Relaxed structures from a DFT study of Al on Ge's site next to As on Ge's site in Ge (Fd-3m); at the measured lattice

They can include metastable forms, forms that only their symmetry keeps from distorting, and reference structures, such as a clean host or a free molecule. Many lattices were held, and may come from another functional. Learned potentials proposed many of the starting structures, and made any amorphous part.

A supercell with the defect (1 Al, 1 As and 214 Ge atoms), relaxed in r2SCAN:
216
Lattice="-16.9712 0.0001 0 -0.0001 16.9732 0 0 0 -16.9735" pbc="T T T"
Ge -16.26 0.709 -16.26
Ge -10.604 0.711 -16.265
Ge -4.949 0.708 -16.265
Ge -13.437 3.538 -16.265
Ge -7.784 3.532 -16.265
Ge -2.12 3.54 -16.266
Ge -16.267 6.379 -16.268
Ge -10.612 6.364 -16.264
Ge -4.962 6.351 -16.265
Ge -13.452 9.196 -16.268
Ge -7.784 9.187 -16.259
Ge -2.132 9.202 -16.274
Ge -16.276 12.032 -16.272
Ge -10.612 12.02 -16.264
Ge -4.946 11.996 -16.257
Ge -7.782 14.849 -16.265
Ge -2.097 14.845 -16.259
Ge -13.423 14.863 -16.265
Ge -12.021 2.124 -14.852
Ge -6.364 2.123 -14.851
Ge -0.706 2.125 -14.852
Ge -14.854 4.958 -14.858
Ge -9.194 4.951 -14.852
Ge -12.029 7.785 -14.858
Ge -0.726 7.787 -14.859
Ge -14.855 10.629 -14.858
Ge -9.195 10.608 -14.851
Ge -6.357 13.439 -14.858
Ge -9.193 16.267 -14.85
Ge -3.536 16.258 -14.859
Ge -3.535 4.951 -14.85
Ge -6.363 7.776 -14.849
Ge -3.536 10.583 -14.838
Ge -12.021 13.438 -14.849
Ge -0.681 13.44 -14.838
Ge -14.846 16.266 -14.849
Ge -16.267 9.196 -13.451
Ge -13.435 0.709 -13.436
Ge -7.779 0.706 -13.436
Ge -2.12 0.703 -13.441
Ge -16.264 3.538 -13.437
Ge -10.609 3.536 -13.436
Ge -4.95 3.535 -13.436
Ge -13.439 6.366 -13.438
Ge -7.781 6.363 -13.435
Ge -2.118 6.363 -13.436
Ge -10.612 9.192 -13.437
Ge -4.962 9.193 -13.424
Ge -13.435 12.018 -13.434
Ge -7.776 12.019 -13.439
Ge -2.121 12.021 -13.444
Ge -4.948 14.848 -13.435
Ge -16.265 14.863 -13.422
Ge -10.607 14.85 -13.435
Ge -14.848 2.125 -12.024
Ge -9.192 2.123 -12.024
Ge -3.535 2.12 -12.026
Ge -0.708 4.95 -12.022
Ge -12.022 4.953 -12.025
Ge -6.363 4.951 -12.023
Ge -14.854 7.785 -12.031
Ge -9.194 7.78 -12.024
Ge -3.535 7.777 -12.024
Ge -12.018 10.611 -12.021
Ge -6.371 10.607 -12.015
Ge -0.705 10.608 -12.03
Ge -14.846 13.439 -12.023
Ge -9.19 13.438 -12.025
Ge -3.531 13.433 -12.025
Ge -12.02 16.267 -12.023
Ge -6.363 16.266 -12.024
Ge -0.705 16.276 -12.015
Ge -16.263 0.712 -10.604
Ge -10.608 0.707 -10.608
Ge -4.951 0.707 -10.609
Ge -13.436 3.536 -10.609
Ge -7.779 3.536 -10.608
Ge -2.122 3.534 -10.606
Ge -16.264 6.365 -10.611
Ge -10.609 6.364 -10.608
Ge -4.95 6.364 -10.607
Ge -13.437 9.192 -10.61
Ge -7.784 9.192 -10.604
Ge -2.12 9.193 -10.612
Ge -16.264 12.02 -10.611
Ge -10.605 12.021 -10.605
Ge -4.951 12.022 -10.609
Ge -13.435 14.85 -10.606
Ge -7.779 14.851 -10.608
Ge -2.123 14.851 -10.61
Ge -12.02 2.123 -9.195
Ge -6.363 2.123 -9.195
Ge -0.706 2.122 -9.194
Ge -14.848 4.952 -9.197
Ge -9.192 4.951 -9.195
Ge -3.535 4.954 -9.192
Ge -12.021 7.78 -9.196
Ge -6.364 7.779 -9.195
Ge -0.706 7.78 -9.197
Ge -14.849 10.609 -9.197
Ge -9.191 10.608 -9.193
Ge -3.535 10.607 -9.199
Ge -12.022 13.438 -9.192
Ge -6.364 13.437 -9.196
Ge -0.704 13.439 -9.199
Ge -14.847 16.267 -9.194
Ge -9.193 16.267 -9.195
Ge -3.534 16.267 -9.197
Ge -13.435 0.706 -7.778
Ge -7.78 0.708 -7.78
Ge -2.124 0.708 -7.78
Ge -16.263 3.532 -7.784
Ge -10.608 3.536 -7.779
Ge -4.951 3.536 -7.779
Ge -13.435 6.363 -7.781
Ge -7.779 6.364 -7.779
Ge -2.12 6.368 -7.775
Ge -16.26 9.188 -7.781
Ge -10.604 9.192 -7.783
Ge -4.949 9.193 -7.78
Ge -13.44 12.02 -7.775
Ge -7.78 12.024 -7.779
Ge -2.12 12.021 -7.786
Ge -16.264 14.849 -7.78
Ge -10.609 14.851 -7.778
Ge -4.955 14.855 -7.784
Ge -14.847 2.122 -6.366
Ge -9.193 2.123 -6.366
Ge -3.535 2.124 -6.366
Ge -0.705 4.943 -6.375
Ge -12.02 4.951 -6.366
Ge -6.363 4.952 -6.365
Ge -14.846 7.777 -6.365
Ge -9.193 7.778 -6.366
Ge -3.536 7.787 -6.357
Ge -12.013 10.607 -6.373
Ge -6.368 10.603 -6.369
Ge -0.705 10.608 -6.374
Ge -14.856 13.439 -6.358
Ge -9.195 13.437 -6.365
Ge -3.535 13.439 -6.379
Ge -12.022 16.266 -6.365
Ge -6.365 16.268 -6.367
Ge -0.701 16.272 -6.371
Ge -4.955 0.711 -4.954
Ge -2.123 3.537 -4.951
Ge -16.265 6.35 -4.962
Ge -13.423 9.193 -4.962
Ge -4.963 12.037 -4.962
Ge -7.785 14.855 -4.954
Ge -2.135 14.864 -4.963
Ge -16.264 0.708 -4.948
Ge -10.609 0.706 -4.95
Ge -13.435 3.534 -4.949
Ge -7.779 3.536 -4.95
Ge -10.607 6.363 -4.949
Ge -4.948 6.362 -4.947
Ge -7.782 9.192 -4.948
Ge -2.097 9.186 -4.944
Ge -16.258 11.996 -4.943
Ge -10.61 12.022 -4.949
Ge -13.435 14.847 -4.947
Ge -3.565 10.597 -3.563
Ge -0.697 13.465 -3.564
Ge -12.022 2.119 -3.537
Ge -6.364 2.124 -3.536
Ge -0.704 2.127 -3.537
Ge -14.846 4.951 -3.537
Ge -9.19 4.953 -3.537
Ge -3.531 4.953 -3.532
Ge -12.021 7.777 -3.537
Ge -6.357 7.786 -3.538
Ge -0.681 7.765 -3.539
Ge -14.837 10.581 -3.536
Ge -9.197 10.607 -3.536
Ge -12.025 13.432 -3.531
Ge -6.378 13.439 -3.537
Ge -14.856 16.259 -3.538
Ge -9.195 16.266 -3.536
Ge -3.536 16.28 -3.538
Ge -13.44 0.702 -2.119
Ge -7.78 0.707 -2.123
Ge -2.121 0.714 -2.12
Ge -16.265 3.539 -2.119
Ge -10.606 3.532 -2.12
Ge -4.951 3.537 -2.121
Ge -13.434 6.362 -2.116
Ge -7.776 6.367 -2.118
Ge -2.121 6.372 -2.12
Ge -16.276 9.199 -2.131
Ge -10.612 9.192 -2.119
Ge -4.946 9.184 -2.094
Ge -13.446 12.019 -2.118
Ge -7.787 12.02 -2.119
As -2.141 12.039 -2.138
Ge -16.258 14.845 -2.095
Ge -10.61 14.85 -2.121
Ge -4.963 14.863 -2.136
Ge -14.849 2.124 -0.708
Ge -9.191 2.121 -0.707
Ge -3.535 2.127 -0.706
Ge -12.018 4.948 -0.71
Ge -6.371 4.943 -0.706
Ge -0.705 4.958 -0.707
Ge -14.855 7.786 -0.727
Ge -9.195 7.779 -0.707
Ge -3.536 7.766 -0.681
Ge -12.027 10.607 -0.706
Ge -6.374 10.606 -0.705
Al -0.705 10.608 -0.707
Ge -14.837 13.437 -0.68
Ge -9.197 13.437 -0.705
Ge -3.564 13.464 -0.696
Ge -12.013 16.274 -0.706
Ge -6.368 16.27 -0.702
Ge -0.705 16.276 -0.707

A supercell with the defect (1 Al and 215 Ge atoms, charge -1), relaxed in r2SCAN:
216
Lattice="-16.9712 0.0001 0 -0.0001 16.9732 0 0 0 -16.9735" pbc="T T T"
Ge -16.266 0.706 -16.266
Ge -10.607 0.706 -16.267
Ge -4.951 0.705 -16.267
Ge -13.437 3.537 -16.267
Ge -7.778 3.537 -16.268
Ge -2.122 3.537 -16.267
Ge -16.267 6.367 -16.268
Ge -10.607 6.366 -16.268
Ge -4.945 6.358 -16.26
Ge -13.437 9.193 -16.267
Ge -7.786 9.2 -16.26
Ge -2.123 9.195 -16.28
Ge -16.257 12.017 -16.256
Ge -10.607 12.022 -16.267
Ge -4.949 12.021 -16.28
Ge -13.437 14.85 -16.266
Ge -7.777 14.849 -16.268
Ge -2.128 14.859 -16.256
Ge -12.021 2.123 -14.854
Ge -6.363 2.123 -14.854
Ge -0.707 2.123 -14.853
Ge -14.851 4.953 -14.855
Ge -9.191 4.953 -14.854
Ge -12.021 7.781 -14.854
Ge -6.363 7.781 -14.856
Ge -0.712 7.785 -14.858
Ge -3.535 10.61 -14.861
Ge -12.02 13.438 -14.853
Ge -6.358 13.433 -14.858
Ge -0.706 13.438 -14.853
Ge -14.85 16.266 -14.853
Ge -9.19 16.265 -14.855
Ge -3.536 4.946 -14.848
Ge -14.842 10.61 -14.846
Ge -9.197 10.608 -14.848
Ge -3.534 16.274 -14.846
Ge -13.437 0.706 -13.437
Ge -7.779 0.706 -13.438
Ge -2.122 0.71 -13.433
Ge -16.265 3.536 -13.438
Ge -10.607 3.536 -13.438
Ge -4.95 3.533 -13.435
Ge -13.437 6.365 -13.438
Ge -7.778 6.366 -13.438
Ge -2.122 6.365 -13.439
Ge -16.266 9.193 -13.438
Ge -10.61 9.194 -13.435
Ge -4.949 9.195 -13.441
Ge -13.433 12.022 -13.433
Ge -7.778 12.022 -13.439
Ge -2.124 12.02 -13.439
Ge -16.266 14.85 -13.436
Ge -4.951 14.85 -13.438
Ge -10.607 14.85 -13.438
Ge -14.851 2.122 -12.023
Ge -9.191 2.123 -12.024
Ge -3.536 2.123 -12.024
Ge -12.021 4.952 -12.024
Ge -6.363 4.953 -12.024
Ge -0.707 4.952 -12.024
Ge -14.85 7.78 -12.024
Ge -9.191 7.781 -12.024
Ge -3.535 7.782 -12.024
Ge -12.02 10.609 -12.024
Ge -6.362 10.609 -12.024
Ge -0.708 10.609 -12.023
Ge -14.851 13.437 -12.022
Ge -9.192 13.438 -12.024
Ge -3.536 13.436 -12.023
Ge -12.022 16.265 -12.023
Ge -6.364 16.266 -12.024
Ge -0.708 16.265 -12.022
Ge -16.266 0.705 -10.606
Ge -10.608 0.706 -10.608
Ge -4.951 0.71 -10.611
Ge -13.437 3.536 -10.607
Ge -7.779 3.537 -10.607
Ge -2.122 3.532 -10.611
Ge -16.266 6.365 -10.608
Ge -10.607 6.365 -10.607
Ge -4.951 6.366 -10.607
Ge -13.433 9.193 -10.611
Ge -7.778 9.193 -10.607
Ge -2.124 9.194 -10.605
Ge -16.267 12.022 -10.605
Ge -10.612 12.022 -10.611
Ge -4.95 12.021 -10.605
Ge -13.438 14.85 -10.606
Ge -7.779 14.85 -10.608
Ge -2.123 14.849 -10.605
Ge -12.021 2.122 -9.194
Ge -6.364 2.123 -9.194
Ge -0.708 2.12 -9.193
Ge -3.534 4.945 -9.202
Ge -14.85 4.952 -9.194
Ge -9.19 4.953 -9.193
Ge -12.02 7.78 -9.194
Ge -6.359 7.785 -9.19
Ge -0.706 7.779 -9.193
Ge -14.844 10.607 -9.2
Ge -9.199 10.61 -9.202
Ge -3.536 10.609 -9.188
Ge -12.023 13.437 -9.193
Ge -6.365 13.438 -9.193
Ge -0.714 13.431 -9.187
Ge -14.853 16.264 -9.192
Ge -9.192 16.266 -9.194
Ge -3.538 16.272 -9.2
Ge -13.438 0.705 -7.778
Ge -7.779 0.706 -7.778
Ge -2.123 0.704 -7.777
Ge -16.266 3.534 -7.778
Ge -10.607 3.536 -7.779
Ge -4.951 3.536 -7.778
Ge -13.437 6.365 -7.778
Ge -7.777 6.366 -7.777
Ge -2.128 6.355 -7.787
Ge -16.258 9.198 -7.786
Ge -10.607 9.193 -7.778
Ge -4.949 9.195 -7.765
Ge -13.439 12.022 -7.777
Ge -7.789 12.017 -7.787
Ge -2.126 12.019 -7.763
Ge -16.269 14.847 -7.775
Ge -10.609 14.85 -7.778
Ge -4.946 14.858 -7.786
Ge -14.851 2.121 -6.365
Ge -9.191 2.123 -6.366
Ge -3.536 2.122 -6.364
Ge -12.02 4.952 -6.366
Ge -6.359 4.957 -6.361
Ge -0.706 4.952 -6.366
Ge -14.851 7.779 -6.366
Ge -9.187 7.785 -6.361
Ge -3.513 7.778 -6.368
Ge -12.021 10.609 -6.365
Ge -6.366 10.631 -6.368
Ge -0.707 10.584 -6.365
Ge -14.857 13.431 -6.359
Ge -9.191 13.438 -6.366
Ge -3.56 13.437 -6.365
Ge -12.023 16.265 -6.365
Ge -6.365 16.265 -6.366
Ge -0.714 16.259 -6.359
Ge -10.612 0.71 -4.95
Ge -13.433 3.531 -4.95
Ge -7.778 3.537 -4.951
Ge -10.607 6.365 -4.951
Ge -16.267 0.704 -4.95
Ge -4.95 0.703 -4.949
Ge -2.124 3.538 -4.949
Ge -16.256 6.355 -4.945
Ge -4.949 6.378 -4.95
Ge -13.44 9.194 -4.949
Ge -7.765 9.195 -4.95
Ge -2.128 9.193 -4.945
Ge -16.281 12.019 -4.947
Ge -10.606 12.02 -4.949
Ge -4.952 12.017 -4.945
Ge -13.439 14.849 -4.95
Ge -2.126 14.835 -4.947
Ge -7.789 14.859 -4.945
Ge -0.704 7.778 -3.559
Ge -6.366 13.44 -3.559
Ge -12.02 2.123 -3.536
Ge -6.362 2.123 -3.537
Ge -0.708 2.122 -3.537
Ge -14.842 4.945 -3.538
Ge -9.197 4.946 -3.536
Ge -3.535 4.96 -3.538
Ge -12.02 7.782 -3.537
Ge -6.363 7.78 -3.516
Ge -14.857 10.609 -3.537
Ge -9.184 10.61 -3.538
Al -3.533 10.611 -3.539
Ge -12.021 13.437 -3.537
Ge -0.707 13.437 -3.512
Ge -14.844 16.272 -3.535
Ge -9.199 16.274 -3.538
Ge -3.535 16.259 -3.537
Ge -13.433 0.71 -2.121
Ge -7.778 0.706 -2.121
Ge -2.124 0.703 -2.122
Ge -16.266 3.536 -2.121
Ge -10.61 3.533 -2.122
Ge -4.949 3.539 -2.123
Ge -13.437 6.366 -2.121
Ge -7.786 6.358 -2.128
Ge -2.123 6.379 -2.123
Ge -16.279 9.195 -2.123
Ge -10.604 9.195 -2.123
Ge -4.945 9.199 -2.127
Ge -13.44 12.021 -2.122
Ge -7.765 12.021 -2.123
Ge -2.128 12.017 -2.121
Ge -10.607 14.85 -2.121
Ge -4.949 14.837 -2.123
Ge -16.258 14.858 -2.126
Ge -14.85 2.123 -0.708
Ge -9.191 2.123 -0.708
Ge -3.535 2.123 -0.71
Ge -12.021 4.953 -0.708
Ge -6.363 4.955 -0.709
Ge -0.712 4.957 -0.713
Ge -14.855 7.785 -0.713
Ge -9.189 7.781 -0.709
Ge -3.556 7.78 -0.708
Ge -12.02 10.609 -0.71
Ge -6.363 10.588 -0.708
Ge -0.704 10.631 -0.706
Ge -14.851 13.438 -0.707
Ge -9.187 13.433 -0.713
Ge -3.513 13.441 -0.706
Ge -12.02 16.266 -0.708
Ge -6.359 16.261 -0.713
Ge -0.706 16.265 -0.707

A supercell with the defect (1 As and 215 Ge atoms, charge +1), relaxed in r2SCAN:
216
Lattice="-16.9712 0.0001 0 -0.0001 16.9732 0 0 0 -16.9735" pbc="T T T"
Ge -16.266 0.707 -16.265
Ge -10.606 0.707 -16.266
Ge -4.95 0.707 -16.265
Ge -13.436 3.527 -16.265
Ge -7.781 3.538 -16.267
Ge -2.121 3.537 -16.263
Ge -10.602 6.36 -16.286
Ge -4.951 6.363 -16.265
As -13.434 9.195 -16.268
Ge -7.769 9.194 -16.266
Ge -2.131 9.193 -16.265
Ge -16.269 12.027 -16.286
Ge -4.95 12.024 -16.266
Ge -7.78 14.85 -16.264
Ge -2.12 14.849 -16.267
Ge -13.436 14.861 -16.266
Ge -16.272 6.357 -16.242
Ge -10.6 12.029 -16.246
Ge -12.019 2.119 -14.851
Ge -6.365 2.124 -14.852
Ge -0.709 2.12 -14.852
Ge -3.538 4.949 -14.852
Ge -6.36 7.779 -14.851
Ge -9.177 10.611 -14.852
Ge -3.538 10.61 -14.851
Ge -6.361 13.44 -14.853
Ge -12.019 13.453 -14.852
Ge -14.85 16.27 -14.851
Ge -9.19 16.269 -14.853
Ge -3.534 16.265 -14.852
Ge -14.852 4.934 -14.849
Ge -9.195 4.953 -14.847
Ge -11.999 7.755 -14.827
Ge -0.723 7.778 -14.849
Ge -14.874 10.631 -14.827
Ge -0.704 13.436 -14.847
Ge -13.436 0.707 -13.435
Ge -7.778 0.707 -13.436
Ge -2.124 0.705 -13.435
Ge -16.271 3.528 -13.43
Ge -10.608 3.533 -13.437
Ge -4.952 3.534 -13.435
Ge -13.459 6.358 -13.43
Ge -7.777 6.364 -13.437
Ge -2.13 6.358 -13.43
Ge -16.272 9.171 -13.43
Ge -10.602 9.214 -13.432
Ge -4.951 9.193 -13.435
Ge -13.415 12.028 -13.432
Ge -7.773 12.027 -13.432
Ge -2.125 12.022 -13.437
Ge -16.265 14.853 -13.437
Ge -10.602 14.857 -13.432
Ge -4.95 14.852 -13.436
Ge -14.849 2.12 -12.021
Ge -9.191 2.122 -12.022
Ge -3.536 2.121 -12.023
Ge -6.363 4.95 -12.022
Ge -0.71 4.948 -12.02
Ge -12.014 4.953 -12.025
Ge -14.852 7.778 -12.006
Ge -9.194 7.774 -12.025
Ge -3.538 7.78 -12.021
Ge -12.019 10.611 -12.008
Ge -6.362 10.609 -12.022
Ge -0.705 10.615 -12.025
Ge -14.855 13.436 -12.025
Ge -9.19 13.44 -12.022
Ge -3.535 13.439 -12.022
Ge -12.02 16.269 -12.022
Ge -6.363 16.268 -12.023
Ge -0.708 16.267 -12.022
Ge -16.266 0.705 -10.606
Ge -10.607 0.707 -10.607
Ge -4.951 0.706 -10.607
Ge -13.439 3.537 -10.609
Ge -7.779 3.534 -10.607
Ge -2.125 3.532 -10.605
Ge -16.271 6.358 -10.6
Ge -10.608 6.365 -10.605
Ge -4.952 6.363 -10.606
Ge -13.436 9.193 -10.599
Ge -7.781 9.195 -10.61
Ge -2.12 9.19 -10.609
Ge -16.265 12.022 -10.605
Ge -10.602 12.028 -10.602
Ge -4.95 12.022 -10.607
Ge -13.434 14.849 -10.61
Ge -7.777 14.853 -10.606
Ge -2.123 14.851 -10.607
Ge -12.02 2.124 -9.196
Ge -6.363 2.122 -9.194
Ge -0.707 2.121 -9.193
Ge -14.85 4.949 -9.192
Ge -9.191 4.95 -9.194
Ge -3.536 4.95 -9.193
Ge -12.019 7.779 -9.191
Ge -6.365 7.78 -9.196
Ge -0.709 7.78 -9.192
Ge -14.85 10.61 -9.191
Ge -9.19 10.609 -9.193
Ge -3.533 10.61 -9.196
Ge -12.02 13.44 -9.193
Ge -6.362 13.439 -9.194
Ge -0.708 13.439 -9.194
Ge -14.849 16.265 -9.196
Ge -9.191 16.268 -9.194
Ge -3.535 16.267 -9.194
Ge -13.437 0.707 -7.779
Ge -7.778 0.707 -7.779
Ge -2.123 0.706 -7.778
Ge -16.266 3.534 -7.777
Ge -10.607 3.534 -7.779
Ge -4.951 3.534 -7.778
Ge -13.436 6.363 -7.779
Ge -7.778 6.364 -7.779
Ge -2.124 6.363 -7.777
Ge -16.266 9.193 -7.779
Ge -10.606 9.194 -7.779
Ge -4.95 9.193 -7.779
Ge -13.436 12.024 -7.779
Ge -7.778 12.023 -7.779
Ge -2.123 12.022 -7.779
Ge -16.265 14.852 -7.779
Ge -10.607 14.853 -7.779
Ge -4.95 14.852 -7.779
Ge -14.849 2.124 -6.364
Ge -9.191 2.122 -6.367
Ge -3.535 2.122 -6.366
Ge -0.708 4.95 -6.366
Ge -12.02 4.95 -6.367
Ge -6.362 4.951 -6.366
Ge -14.851 7.779 -6.369
Ge -9.19 7.781 -6.368
Ge -3.533 7.78 -6.364
Ge -12.018 10.611 -6.37
Ge -6.364 10.611 -6.365
Ge -0.708 10.609 -6.367
Ge -14.849 13.44 -6.368
Ge -9.189 13.44 -6.367
Ge -3.535 13.439 -6.367
Ge -12.019 16.267 -6.365
Ge -6.362 16.268 -6.367
Ge -0.707 16.268 -6.366
Ge -16.265 0.707 -4.951
Ge -10.607 0.707 -4.951
Ge -4.95 0.707 -4.951
Ge -7.777 3.534 -4.952
Ge -2.123 3.535 -4.95
Ge -16.265 6.365 -4.952
Ge -10.602 6.36 -4.956
Ge -4.95 6.364 -4.951
Ge -13.436 9.194 -4.96
Ge -16.27 12.027 -4.956
Ge -10.607 12.023 -4.954
Ge -4.95 12.023 -4.951
Ge -7.778 14.852 -4.951
Ge -2.123 14.853 -4.952
Ge -13.434 3.538 -4.948
Ge -7.78 9.192 -4.949
Ge -2.119 9.195 -4.948
Ge -13.438 14.85 -4.949
Ge -12.019 7.78 -3.552
Ge -14.849 10.611 -3.552
Ge -12.02 2.121 -3.539
Ge -6.362 2.122 -3.538
Ge -0.707 2.122 -3.538
Ge -9.19 4.95 -3.539
Ge -14.855 4.953 -3.535
Ge -3.535 4.95 -3.538
Ge -6.361 7.781 -3.538
Ge -0.705 7.774 -3.534
Ge -9.192 10.616 -3.537
Ge -3.536 10.609 -3.539
Ge -12.013 13.438 -3.537
Ge -6.362 13.44 -3.539
Ge -0.708 13.44 -3.539
Ge -14.849 16.269 -3.538
Ge -9.19 16.269 -3.539
Ge -3.535 16.268 -3.538
Ge -13.436 0.707 -2.123
Ge -7.777 0.707 -2.122
Ge -2.123 0.707 -2.121
Ge -16.264 3.533 -2.121
Ge -10.602 3.53 -2.126
Ge -4.95 3.534 -2.121
Ge -13.415 6.359 -2.127
Ge -7.773 6.359 -2.126
Ge -2.125 6.365 -2.12
Ge -16.27 9.214 -2.126
Ge -10.6 9.173 -2.128
Ge -4.95 9.193 -2.123
Ge -13.456 12.03 -2.128
Ge -7.775 12.023 -2.122
Ge -2.128 12.028 -2.126
Ge -16.27 14.857 -2.126
Ge -10.607 14.855 -2.122
Ge -4.95 14.852 -2.122
Ge -14.85 2.119 -0.709
Ge -9.19 2.121 -0.708
Ge -3.533 2.124 -0.709
Ge -12.019 4.936 -0.709
Ge -6.362 4.95 -0.708
Ge -0.705 4.953 -0.714
Ge -14.875 7.754 -0.73
Ge -9.176 7.78 -0.709
Ge -3.538 7.779 -0.709
Ge -11.993 10.636 -0.735
Ge -6.359 10.611 -0.71
Ge -0.721 10.611 -0.709
Ge -9.192 13.438 -0.715
Ge -3.536 13.44 -0.708
Ge -14.85 13.453 -0.709
Ge -12.018 16.271 -0.71
Ge -6.364 16.267 -0.709
Ge -0.708 16.268 -0.708
